Relaxed structures: amorphous P0.8In0.2O2.3 on GaN

The learned potential PET-MAD made the insulator by melting and quenching. DFT then relaxed each cell, the stacks only partly.

A periodic stack with two interfaces, and hydrogen caps where the channel is cut (Ga120H18In7N120O92P29), relaxed in r2SCAN:
386
Lattice="9.5674 5.5237 0 -9.5674 5.5237 0 0 0 51.8343" pbc="T T T"
Ga 6.381 5.519 0.023
Ga -3.221 5.594 0.031
Ga 4.755 8.289 0.032
Ga -0.053 10.986 0.018
Ga 4.76 2.751 0.087
Ga -1.646 8.306 0.1
Ga 1.588 8.275 0.172
N -3.166 1.874 0.548
N -0.01 1.787 0.618
N -4.8 4.626 0.598
N -1.632 4.636 0.608
N 1.541 4.562 0.571
N 4.757 4.62 0.603
N -0.042 7.342 0.591
N 7.932 4.589 0.737
N -6.349 7.309 0.69
N 3.189 7.315 0.691
N -3.207 7.397 0.731
N 1.572 10.136 0.651
Ga -3.181 1.849 2.566
Ga 0.004 1.833 2.577
Ga -7.971 4.619 2.602
Ga -4.792 4.615 2.57
Ga -1.598 4.61 2.581
Ga 1.588 4.595 2.551
Ga 4.776 4.608 2.581
Ga 7.97 4.604 2.642
Ga 3.196 7.348 2.619
Ga -6.375 7.351 2.607
Ga -3.195 7.37 2.644
Ga -0.011 7.354 2.597
N 0 0 3.237
N -4.784 2.762 3.237
N -1.595 2.762 3.237
N 1.595 2.762 3.237
N 4.784 2.762 3.237
N -6.378 5.524 3.237
N -3.189 5.524 3.237
N 0 5.524 3.237
N 3.189 5.524 3.237
N 6.378 5.524 3.237
N -1.595 8.286 3.237
N 1.595 8.286 3.237
Ga 0 0 5.194
Ga -4.784 2.762 5.194
Ga -1.595 2.762 5.194
Ga 1.595 2.762 5.194
Ga 4.784 2.762 5.194
Ga -6.378 5.524 5.194
Ga -3.189 5.524 5.194
Ga 0 5.524 5.194
Ga 3.189 5.524 5.194
Ga 6.378 5.524 5.194
Ga -1.595 8.286 5.194
Ga 1.595 8.286 5.194
N -3.189 1.841 5.835
N 0 1.841 5.835
N 3.189 1.841 5.835
N -7.973 4.603 5.835
N -4.784 4.603 5.835
N -1.595 4.603 5.835
N 1.595 4.603 5.835
N 4.784 4.603 5.835
N 7.973 4.603 5.835
N -3.189 7.365 5.835
N 0 7.365 5.835
N 3.189 7.365 5.835
Ga -3.189 1.841 7.792
Ga 0 1.841 7.792
Ga 3.189 1.841 7.792
Ga -7.973 4.603 7.792
Ga -4.784 4.603 7.792
Ga -1.595 4.603 7.792
Ga 1.595 4.603 7.792
Ga 4.784 4.603 7.792
Ga 7.973 4.603 7.792
Ga -3.189 7.365 7.792
Ga 0 7.365 7.792
Ga 3.189 7.365 7.792
N 0 0 8.432
N -4.784 2.762 8.432
N -1.595 2.762 8.432
N 1.595 2.762 8.432
N 4.784 2.762 8.432
N -6.378 5.524 8.432
N -3.189 5.524 8.432
N 0 5.524 8.432
N 3.189 5.524 8.432
N 6.378 5.524 8.432
N -1.595 8.286 8.432
N 1.595 8.286 8.432
Ga 0 0 10.389
Ga -4.784 2.762 10.389
Ga -1.595 2.762 10.389
Ga 1.595 2.762 10.389
Ga 4.784 2.762 10.389
Ga -6.378 5.524 10.389
Ga -3.189 5.524 10.389
Ga 0 5.524 10.389
Ga 3.189 5.524 10.389
Ga 6.378 5.524 10.389
Ga -1.595 8.286 10.389
Ga 1.595 8.286 10.389
N -3.189 1.841 11.029
N 0 1.841 11.029
N 3.189 1.841 11.029
N -7.973 4.603 11.029
N -4.784 4.603 11.029
N -1.595 4.603 11.029
N 1.595 4.603 11.029
N 4.784 4.603 11.029
N 7.973 4.603 11.029
N -3.189 7.365 11.029
N 0 7.365 11.029
N 3.189 7.365 11.029
H -3.189 1.841 12.049
H 0 1.841 12.049
H 3.189 1.841 12.049
H -7.973 4.603 12.049
H -1.595 4.603 12.049
H 4.784 4.603 12.049
H -3.189 7.365 12.049
H 0 7.365 12.049
H 3.189 7.365 12.049
H -3.189 1.841 16.009
H 0 1.841 16.009
H 3.189 1.841 16.009
H -7.973 4.603 16.009
H -1.595 4.603 16.009
H 4.784 4.603 16.009
H -3.189 7.365 16.009
H 0 7.365 16.009
H 3.189 7.365 16.009
N -3.189 1.841 17.029
N 0 1.841 17.029
N 3.189 1.841 17.029
N -7.973 4.603 17.029
N -4.784 4.603 17.029
N -1.595 4.603 17.029
N 1.595 4.603 17.029
N 4.784 4.603 17.029
N 7.973 4.603 17.029
N -3.189 7.365 17.029
N 0 7.365 17.029
N 3.189 7.365 17.029
Ga 0 0 17.669
Ga -4.784 2.762 17.669
Ga -1.595 2.762 17.669
Ga 1.595 2.762 17.669
Ga 4.784 2.762 17.669
Ga -6.378 5.524 17.669
Ga -3.189 5.524 17.669
Ga 0 5.524 17.669
Ga 3.189 5.524 17.669
Ga 6.378 5.524 17.669
Ga -1.595 8.286 17.669
Ga 1.595 8.286 17.669
N 0 0 19.626
N -4.784 2.762 19.626
N -1.595 2.762 19.626
N 1.595 2.762 19.626
N 4.784 2.762 19.626
N -6.378 5.524 19.626
N -3.189 5.524 19.626
N 0 5.524 19.626
N 3.189 5.524 19.626
N 6.378 5.524 19.626
N -1.595 8.286 19.626
N 1.595 8.286 19.626
Ga -3.189 1.841 20.266
Ga 0 1.841 20.266
Ga 3.189 1.841 20.266
Ga -7.973 4.603 20.266
Ga -4.784 4.603 20.266
Ga -1.595 4.603 20.266
Ga 1.595 4.603 20.266
Ga 4.784 4.603 20.266
Ga 7.973 4.603 20.266
Ga -3.189 7.365 20.266
Ga 0 7.365 20.266
Ga 3.189 7.365 20.266
N -3.189 1.841 22.223
N 0 1.841 22.223
N 3.189 1.841 22.223
N -7.973 4.603 22.223
N -4.784 4.603 22.223
N -1.595 4.603 22.223
N 1.595 4.603 22.223
N 4.784 4.603 22.223
N 7.973 4.603 22.223
N -3.189 7.365 22.223
N 0 7.365 22.223
N 3.189 7.365 22.223
Ga 0 0 22.863
Ga -4.784 2.762 22.863
Ga -1.595 2.762 22.863
Ga 1.595 2.762 22.863
Ga 4.784 2.762 22.863
Ga -6.378 5.524 22.863
Ga -3.189 5.524 22.863
Ga 0 5.524 22.863
Ga 3.189 5.524 22.863
Ga 6.378 5.524 22.863
Ga -1.595 8.286 22.863
Ga 1.595 8.286 22.863
N 0 0 24.82
N -4.784 2.762 24.82
N -1.595 2.762 24.82
N 1.595 2.762 24.82
N 4.784 2.762 24.82
N -6.378 5.524 24.82
N -3.189 5.524 24.82
N 0 5.524 24.82
N 3.189 5.524 24.82
N 6.378 5.524 24.82
N -1.595 8.286 24.82
N 1.595 8.286 24.82
Ga 0.002 1.838 25.421
Ga -1.589 4.609 25.447
Ga 6.379 7.347 25.422
Ga -3.182 7.361 25.442
Ga 3.179 7.361 25.435
Ga 3.184 1.839 25.461
Ga -4.779 4.62 25.465
Ga 1.599 4.618 25.497
Ga 4.781 4.619 25.455
Ga 7.975 4.611 25.48
Ga 0.009 7.377 25.514
Ga 1.606 10.118 25.497
N 0.011 1.847 27.346
N 3.195 7.372 27.346
N 3.169 1.852 27.429
N -4.745 4.645 27.435
N -1.559 4.6 27.391
N 4.782 4.638 27.389
N 6.391 7.32 27.352
N -3.165 7.357 27.369
N -7.923 4.595 27.488
N 8.012 4.639 27.451
N 1.613 4.654 27.509
N 0.034 7.412 27.531
Ga -1.597 2.746 27.895
Ga -4.749 2.769 27.875
Ga 4.789 2.769 27.923
Ga 0.051 0.034 28.031
Ga 1.572 2.787 28.006
Ga -6.336 5.542 28.131
Ga -3.134 5.539 28.061
Ga -0.014 5.546 28.126
Ga 6.38 5.517 28.104
Ga 3.24 5.575 28.108
Ga -1.609 8.313 28.072
Ga 1.692 8.285 28.167
O -1.885 2.413 29.691
O 4.952 2.945 29.724
O 4.804 8.075 29.679
O 1.085 2.76 29.816
O 0.396 0.312 29.866
O 6.3 5.08 29.941
O -2.785 5.532 29.872
O -6.169 5.768 29.932
O -2.062 8.436 29.866
O -0.29 5.676 29.953
O 3.415 5.981 29.957
O 2.298 8.206 29.995
P 6.201 3.589 30.355
P 3.593 7.455 30.387
P 0.777 1.541 30.68
P -1.572 5.57 30.812
P -1.748 2.632 31.172
O -1.422 4.092 31.501
P -6.306 5.871 31.471
O -0.454 1.859 31.634
O 1.921 1.326 31.659
O -4.104 4.241 31.796
O -2.951 2.049 31.914
O -5.14 6.833 31.867
O 4.053 7.553 31.908
O -3.531 8.883 31.858
O -1.647 6.497 31.952
O -6.624 4.688 32.243
P -4.262 2.959 32.457
P -4.723 8.114 32.804
O 3.722 3.494 32.961
O -3.889 7.543 33.897
O -1.19 8.861 33.914
O -4.226 2.791 33.965
O -1.621 1.495 34.067
In -1.977 6.712 34.119
O -2.507 4.674 34.251
O 0.116 6.487 34.744
O 0.226 10.901 34.823
P -3.55 3.989 35.111
P -0.66 9.581 35.098
P -1.031 0.841 35.221
O -4.703 4.669 35.66
O 7.79 5.012 35.777
O -2.805 3.009 36.104
P -0.226 7.02 36.127
O 0.12 8.697 36.09
O -1.74 7.012 36.263
O -0.666 1.73 36.424
P -1.639 2.875 37.236
O -0.792 4.117 37.264
O 0.637 6.577 37.271
O -4.65 6.942 38.199
O -2.159 2.239 38.432
O -7.173 6.443 38.538
In 0.51 5.133 38.736
O 1.35 3.249 39.042
P -5.603 6.44 39.194
P 1.876 1.97 39.615
O 1.742 6.636 39.774
O -5.384 5.233 40.031
O 3.341 2.128 40.211
O -0.662 5.163 40.392
O -2.713 6.736 40.481
O 1.747 9.101 40.498
O 0.915 1.292 40.584
P 2.241 7.675 40.728
O 3.793 7.581 40.812
P -1.526 6.189 41.101
O -0.616 7.354 41.687
In -8.489 5.141 41.8
O 1.804 7.319 42.244
In 5.042 8.117 42.247
O -2.489 2.911 42.337
O 2.746 4.464 42.279
O -4.647 7.035 42.434
O -1.877 5.391 42.489
O -6.839 5.755 42.939
P 0.375 7.679 42.909
O -4.654 4.501 43
O 0.307 9.204 43.02
P -1.79 4.002 43.129
P -5.379 5.782 43.146
O -0.245 3.573 43.162
O 0.186 1.066 43.347
P 2.903 3.928 43.606
P -4.234 7.699 43.841
P 0.378 2.364 44.016
O 1.945 2.756 44.04
O 4.34 3.41 44.029
O 0.18 6.866 44.103
O 4.724 7.208 44.1
O -2.875 8.05 44.152
O -2.256 4.205 44.546
O -4.983 6.462 44.585
O 2.728 5.004 44.778
O 6.892 6.679 45.386
P 5.44 7.125 45.438
O -0.052 2.523 45.462
In -1.964 3.045 46.207
P 3.226 5.227 46.237
O 4.598 5.949 46.223
O -4.141 2.835 46.342
O 2.132 6.096 46.817
O 3.465 3.918 46.978
O 7.885 4.556 47.921
O -3.381 7.54 47.916
O -1.523 4.208 47.952
O 2.848 8.499 48.069
O 0.931 3.964 48.33
In 1.768 6.545 48.73
In 2.939 3.378 48.879
P -0.417 4.176 48.983
P 7.854 4.605 49.362
P -3.347 7.515 49.36
P 3.105 8.93 49.471
O -0.144 5.595 49.783
O -6.529 4.869 49.932
O 2.991 5.309 49.911
O 6.713 5.41 50.04
O -4.618 8.216 50.027
O -2.079 8.486 50.006
O 2.085 2.094 50.138
O -0.782 3.179 50.11
O -3.116 6.171 50.085
O 4.394 8.29 50.053
O -0.383 10.383 50.115
O 1.823 8.159 50.172
Ga -6.429 5.523 51.722
Ga -0.041 5.501 51.746
Ga 1.608 2.673 51.772
Ga -1.528 2.801 51.8
Ga 3.148 5.501 51.753

A periodic stack with two interfaces, and hydrogen caps where the channel is cut (Ga120H18In7N120O92P29), relaxed in r2SCAN:
386
Lattice="9.5674 5.5237 0 -9.5674 5.5237 0 0 0 48.9147" pbc="T T T"
Ga 4.741 2.744 0.016
Ga -6.404 5.517 0.02
Ga 3.143 5.51 -0.002
Ga -1.572 8.319 0.032
Ga 1.586 8.309 0.037
Ga 4.793 8.262 0.01
Ga 1.563 2.776 0.05
Ga -9.543 5.523 0.07
Ga -0.008 5.514 0.055
N -0.047 1.862 0.609
N -4.766 4.62 0.579
N -1.642 4.615 0.581
N 4.741 4.593 0.608
N -0.003 7.362 0.632
N 3.178 7.359 0.607
N 3.143 1.829 0.655
N -7.967 4.602 0.742
N 1.575 4.606 0.729
N 7.991 4.626 0.679
N 6.361 7.296 0.659
N -3.186 7.426 0.664
Ga -0.009 1.847 2.579
Ga 3.181 1.839 2.598
Ga -7.971 4.604 2.636
Ga -4.779 4.609 2.564
Ga -1.605 4.604 2.565
Ga 1.595 4.604 2.629
Ga 4.777 4.603 2.577
Ga 7.974 4.609 2.608
Ga -3.188 7.374 2.597
Ga 0 7.367 2.593
Ga 3.187 7.363 2.578
Ga 6.379 7.351 2.591
N 0 0 3.237
N -4.784 2.762 3.237
N -1.595 2.762 3.237
N 1.595 2.762 3.237
N 4.784 2.762 3.237
N -6.378 5.524 3.237
N -3.189 5.524 3.237
N 0 5.524 3.237
N 3.189 5.524 3.237
N 6.378 5.524 3.237
N -1.595 8.286 3.237
N 1.595 8.286 3.237
Ga 0 0 5.194
Ga -4.784 2.762 5.194
Ga -1.595 2.762 5.194
Ga 1.595 2.762 5.194
Ga 4.784 2.762 5.194
Ga -6.378 5.524 5.194
Ga -3.189 5.524 5.194
Ga 0 5.524 5.194
Ga 3.189 5.524 5.194
Ga 6.378 5.524 5.194
Ga -1.595 8.286 5.194
Ga 1.595 8.286 5.194
N -3.189 1.841 5.835
N 0 1.841 5.835
N 3.189 1.841 5.835
N -7.973 4.603 5.835
N -4.784 4.603 5.835
N -1.595 4.603 5.835
N 1.595 4.603 5.835
N 4.784 4.603 5.835
N 7.973 4.603 5.835
N -3.189 7.365 5.835
N 0 7.365 5.835
N 3.189 7.365 5.835
Ga -3.189 1.841 7.792
Ga 0 1.841 7.792
Ga 3.189 1.841 7.792
Ga -7.973 4.603 7.792
Ga -4.784 4.603 7.792
Ga -1.595 4.603 7.792
Ga 1.595 4.603 7.792
Ga 4.784 4.603 7.792
Ga 7.973 4.603 7.792
Ga -3.189 7.365 7.792
Ga 0 7.365 7.792
Ga 3.189 7.365 7.792
N 0 0 8.432
N -4.784 2.762 8.432
N -1.595 2.762 8.432
N 1.595 2.762 8.432
N 4.784 2.762 8.432
N -6.378 5.524 8.432
N -3.189 5.524 8.432
N 0 5.524 8.432
N 3.189 5.524 8.432
N 6.378 5.524 8.432
N -1.595 8.286 8.432
N 1.595 8.286 8.432
Ga 0 0 10.389
Ga -4.784 2.762 10.389
Ga -1.595 2.762 10.389
Ga 1.595 2.762 10.389
Ga 4.784 2.762 10.389
Ga -6.378 5.524 10.389
Ga -3.189 5.524 10.389
Ga 0 5.524 10.389
Ga 3.189 5.524 10.389
Ga 6.378 5.524 10.389
Ga -1.595 8.286 10.389
Ga 1.595 8.286 10.389
N -3.189 1.841 11.029
N 0 1.841 11.029
N 3.189 1.841 11.029
N -7.973 4.603 11.029
N -4.784 4.603 11.029
N -1.595 4.603 11.029
N 1.595 4.603 11.029
N 4.784 4.603 11.029
N 7.973 4.603 11.029
N -3.189 7.365 11.029
N 0 7.365 11.029
N 3.189 7.365 11.029
H -3.189 1.841 12.049
H 0 1.841 12.049
H 3.189 1.841 12.049
H -7.973 4.603 12.049
H -1.595 4.603 12.049
H 4.784 4.603 12.049
H -3.189 7.365 12.049
H 0 7.365 12.049
H 3.189 7.365 12.049
H -3.189 1.841 16.009
H 0 1.841 16.009
H 3.189 1.841 16.009
H -7.973 4.603 16.009
H -1.595 4.603 16.009
H 4.784 4.603 16.009
H -3.189 7.365 16.009
H 0 7.365 16.009
H 3.189 7.365 16.009
N -3.189 1.841 17.029
N 0 1.841 17.029
N 3.189 1.841 17.029
N -7.973 4.603 17.029
N -4.784 4.603 17.029
N -1.595 4.603 17.029
N 1.595 4.603 17.029
N 4.784 4.603 17.029
N 7.973 4.603 17.029
N -3.189 7.365 17.029
N 0 7.365 17.029
N 3.189 7.365 17.029
Ga 0 0 17.669
Ga -4.784 2.762 17.669
Ga -1.595 2.762 17.669
Ga 1.595 2.762 17.669
Ga 4.784 2.762 17.669
Ga -6.378 5.524 17.669
Ga -3.189 5.524 17.669
Ga 0 5.524 17.669
Ga 3.189 5.524 17.669
Ga 6.378 5.524 17.669
Ga -1.595 8.286 17.669
Ga 1.595 8.286 17.669
N 0 0 19.626
N -4.784 2.762 19.626
N -1.595 2.762 19.626
N 1.595 2.762 19.626
N 4.784 2.762 19.626
N -6.378 5.524 19.626
N -3.189 5.524 19.626
N 0 5.524 19.626
N 3.189 5.524 19.626
N 6.378 5.524 19.626
N -1.595 8.286 19.626
N 1.595 8.286 19.626
Ga -3.189 1.841 20.266
Ga 0 1.841 20.266
Ga 3.189 1.841 20.266
Ga -7.973 4.603 20.266
Ga -4.784 4.603 20.266
Ga -1.595 4.603 20.266
Ga 1.595 4.603 20.266
Ga 4.784 4.603 20.266
Ga 7.973 4.603 20.266
Ga -3.189 7.365 20.266
Ga 0 7.365 20.266
Ga 3.189 7.365 20.266
N -3.189 1.841 22.223
N 0 1.841 22.223
N 3.189 1.841 22.223
N -7.973 4.603 22.223
N -4.784 4.603 22.223
N -1.595 4.603 22.223
N 1.595 4.603 22.223
N 4.784 4.603 22.223
N 7.973 4.603 22.223
N -3.189 7.365 22.223
N 0 7.365 22.223
N 3.189 7.365 22.223
Ga 0 0 22.863
Ga -4.784 2.762 22.863
Ga -1.595 2.762 22.863
Ga 1.595 2.762 22.863
Ga 4.784 2.762 22.863
Ga -6.378 5.524 22.863
Ga -3.189 5.524 22.863
Ga 0 5.524 22.863
Ga 3.189 5.524 22.863
Ga 6.378 5.524 22.863
Ga -1.595 8.286 22.863
Ga 1.595 8.286 22.863
N 0 0 24.82
N -4.784 2.762 24.82
N -1.595 2.762 24.82
N 1.595 2.762 24.82
N 4.784 2.762 24.82
N -6.378 5.524 24.82
N -3.189 5.524 24.82
N 0 5.524 24.82
N 3.189 5.524 24.82
N 6.378 5.524 24.82
N -1.595 8.286 24.82
N 1.595 8.286 24.82
Ga -3.192 1.842 25.41
Ga -1.593 4.611 25.423
Ga -6.369 7.367 25.429
Ga 0.009 1.837 25.467
Ga -7.966 4.601 25.451
Ga -4.786 4.606 25.479
Ga 1.596 4.614 25.497
Ga 4.776 4.615 25.5
Ga -3.179 7.367 25.465
Ga -0.002 7.357 25.481
Ga 3.184 7.359 25.5
Ga -1.6 10.121 25.453
N -3.182 1.863 27.314
N 3.234 1.869 27.334
N -1.601 4.601 27.336
N -7.949 4.608 27.374
N 7.955 4.593 27.381
N 0.001 7.321 27.427
N -3.156 7.362 27.408
N 0.024 1.836 27.472
N -4.793 4.611 27.459
N 1.596 4.623 27.472
N 4.776 4.654 27.494
N 3.185 7.36 27.484
Ga -1.599 2.774 27.897
Ga -4.768 2.756 28.023
Ga 1.656 2.77 28.023
Ga -3.18 5.53 28.022
Ga -6.391 5.571 28.023
Ga 6.414 5.566 28.012
Ga -4.759 8.296 28.018
Ga 0.001 11.005 28.016
Ga -0.036 5.487 28.082
Ga -1.584 8.283 28.085
Ga 1.583 8.293 28.055
Ga 3.17 5.535 28.221
O 2.168 2.794 29.782
O -1.946 2.977 29.835
O -2.904 5.349 29.846
O -6.477 5.956 29.808
O 6.794 6.095 29.77
O 5.131 7.987 29.823
O -4.287 8.266 29.764
O 0.003 10.623 29.794
O -0.406 4.983 29.879
O -1.207 8.415 29.884
O 1.313 8.458 29.858
O 2.934 5.643 30.065
P -3.144 1.908 30.416
P 0.042 9.187 30.391
P -1.751 4.588 30.5
P 2.55 1.584 30.673
P -4.494 8.424 31.286
O 4.619 4.437 31.428
O 1.389 1.205 31.506
P 3.258 5.258 31.528
O -5.839 7.604 31.596
O -5.209 4.308 31.829
O -3.005 1.908 31.877
O 0.089 9.281 31.887
O -1.814 4.431 31.963
O -3.376 8.069 32.126
O 3.732 6.597 32.214
O 2.234 4.583 32.348
In -8.727 5.347 32.976
P -5.662 4.459 33.233
O -0.534 1.366 33.392
In -3.043 3.306 33.489
O -6.752 5.458 33.585
O 3.111 8.549 33.596
P 3.77 7.155 33.75
O 4.333 3.495 34.14
O -4.47 4.593 34.198
O 5.204 7.232 34.161
O 1.046 2.998 34.469
P -0.285 2.283 34.566
O 2.868 6.307 34.613
O -1.459 3.214 34.789
O 0.169 10.104 34.783
In 2.456 4.341 34.892
P 4.929 3.203 35.503
O -3.325 8.187 35.773
O -0.133 1.36 35.873
P 0.123 10.861 36.073
O 3.281 8.935 36.348
O 3.89 3.618 36.518
O -8.004 5.336 36.753
O 1.432 4.648 36.977
O -0.922 10.356 37.02
P 2.348 9.503 37.3
O 1.239 8.677 37.915
O -2.66 1.7 37.986
P 1.48 4.856 38.425
O -6.404 4.668 38.519
O 0.111 1.599 38.839
O 0.165 5.54 38.927
O 2.712 5.704 38.895
In -0.363 9.758 38.9
O 5.114 5.885 39.162
P 6.669 6.404 39.151
O 1.667 3.571 39.335
O -0.99 7.812 39.27
P 1.244 2.06 39.623
O 7.478 5.226 39.623
O -6.976 6.827 39.582
P -6.904 5.187 39.923
O -3.638 6.755 39.856
P 3.82 6.059 39.987
P -0.305 6.701 39.98
O 1.204 10.347 40.159
O -3.152 4.302 40.398
O -2.992 1.793 40.54
O 3.582 7.416 40.539
P -3.019 5.907 40.845
O -1.374 5.947 40.843
O 0.907 7.001 40.773
O -5.938 4.915 40.982
O 3.773 4.946 41.063
O 0.968 2.065 41.201
P -2.744 3.105 41.27
O -1.152 3.271 41.348
P -0.057 2.562 42.244
O -3.322 5.948 42.32
In 2.242 7.505 42.348
O 5.876 5.234 42.465
O -3.319 3.042 42.643
P 4.339 5.061 42.683
O 1.262 9.209 42.856
O 0.737 3.664 42.952
O -0.692 1.495 43.065
O 3.785 6.415 43.145
O -7.462 6.109 43.262
O 0.882 6.157 43.333
O 3.9 3.846 43.352
P -7.43 4.696 43.624
O -6.07 3.961 43.783
In -4.201 4.813 43.782
In 7.152 6.059 43.786
P 0.357 4.924 43.965
O -1.041 4.774 44.36
O 1.436 4.527 45.105
O 7.894 4.602 45.093
O -4.697 6.422 45.059
O 1.449 10.102 45.13
O 6.229 6.978 45.295
O -3.45 3.959 45.483
O -3.202 8.281 45.588
P -3.343 2.659 46.215
P -4.07 7.094 46.222
P -2.304 9.403 46.252
P -7.972 4.605 46.64
P 1.487 4.574 46.649
O -2.041 2.658 47.079
O 1.438 3.12 47.144
O 6.38 4.773 47.147
O -6.669 5.29 47.106
O 2.796 5.257 47.087
O 0.272 5.379 47.143
O -3.145 6.198 47.078
O 4.986 7.992 47.139
O -1.317 8.624 47.132
O 1.588 8.669 47.141
O -9.181 5.409 47.173
O -5.062 7.811 47.155
Ga -1.666 2.748 48.874
Ga 6.375 5.454 48.906
Ga -3.198 5.612 48.852
